Relaxed point defects in CuPdNi8 (P4/m)

Each is one defect in a periodic cell, named by the atoms that it adds and removes. Nearby atoms may have rearranged, and its site needn't be the most stable one. Unless it was free, the lattice is the bulk crystal's, which may come from another functional.

One Cu vacancy (Cu7Ni64Pd8, net moment 47.3 μB), relaxed in r2SCAN+rVV10:
79
Lattice="-5.581 -5.581 7.0497 -5.581 5.581 7.0497 -22.3239 0 14.0994" pbc="T T T"
Ni -1.64 -0.518 1.738
Ni -3.356 -1.064 3.527
Cu -5.581 0 3.525
Ni -5.054 -1.677 5.288
Ni -7.248 -0.527 5.289
Ni -6.108 1.677 5.288
Ni -6.626 -2.241 7.05
Ni -8.934 -1.06 7.05
Cu -11.162 0 7.05
Cu -5.581 0 7.05
Ni -7.802 1.069 7.05
Ni -6.626 3.427 7.05
Pd -8.36 -2.797 8.806
Ni -10.631 -1.671 8.812
Ni -12.833 -0.531 8.812
Ni -7.248 -0.527 8.81
Ni -9.491 0.531 8.812
Ni -11.693 1.671 8.812
Pd -8.365 2.801 8.806
Ni -10.098 -3.356 10.573
Ni -12.222 -2.22 10.574
Ni -14.518 -1.064 10.573
Ni -8.942 -1.06 10.574
Cu -16.743 0 10.575
Cu -11.162 0 10.577
Ni -13.382 1.06 10.574
Ni -10.102 2.22 10.574
Ni -12.226 3.356 10.573
Pd -13.946 -2.779 12.343
Ni -16.216 -1.667 12.339
Ni -18.42 -0.527 12.338
Ni -15.066 0.527 12.338
Ni -17.27 1.667 12.339
Pd -13.941 2.784 12.343
Ni -10.643 -1.64 12.361
Ni -12.802 -0.518 12.361
Ni -11.68 1.64 12.361
Ni -15.683 -3.353 14.099
Ni -17.812 -2.221 14.099
Ni -20.17 -1.045 14.099
Ni -14.502 -1.045 14.099
Cu -16.743 0 14.099
Ni -18.984 1.045 14.099
Ni -13.315 1.045 14.099
Ni -15.674 2.221 14.099
Ni -17.803 3.353 14.099
Ni -21.805 -1.64 15.838
Ni -20.684 0.518 15.838
Ni -22.842 1.64 15.838
Pd -19.544 -2.784 15.856
Ni -16.216 -1.667 15.86
Ni -18.42 -0.527 15.861
Ni -15.066 0.527 15.861
Ni -17.27 1.667 15.86
Pd -19.54 2.779 15.856
Ni -21.26 -3.356 17.626
Ni -23.384 -2.22 17.624
Ni -20.104 -1.06 17.624
Cu -22.324 0 17.622
Ni -24.544 1.06 17.624
Ni -18.968 1.064 17.626
Ni -21.264 2.22 17.624
Ni -23.388 3.356 17.626
Pd -25.121 -2.801 19.393
Ni -21.793 -1.671 19.387
Ni -23.995 -0.531 19.387
Ni -26.238 0.527 19.389
Ni -20.653 0.531 19.387
Ni -22.855 1.671 19.387
Pd -25.125 2.797 19.393
Ni -26.86 -3.427 21.149
Ni -25.684 -1.069 21.149
Ni -24.552 1.06 21.149
Ni -26.86 2.241 21.149
Ni -27.378 -1.677 22.911
Ni -26.238 0.527 22.909
Ni -28.432 1.677 22.911
Ni -30.13 1.064 24.672
Ni -31.846 0.518 26.46
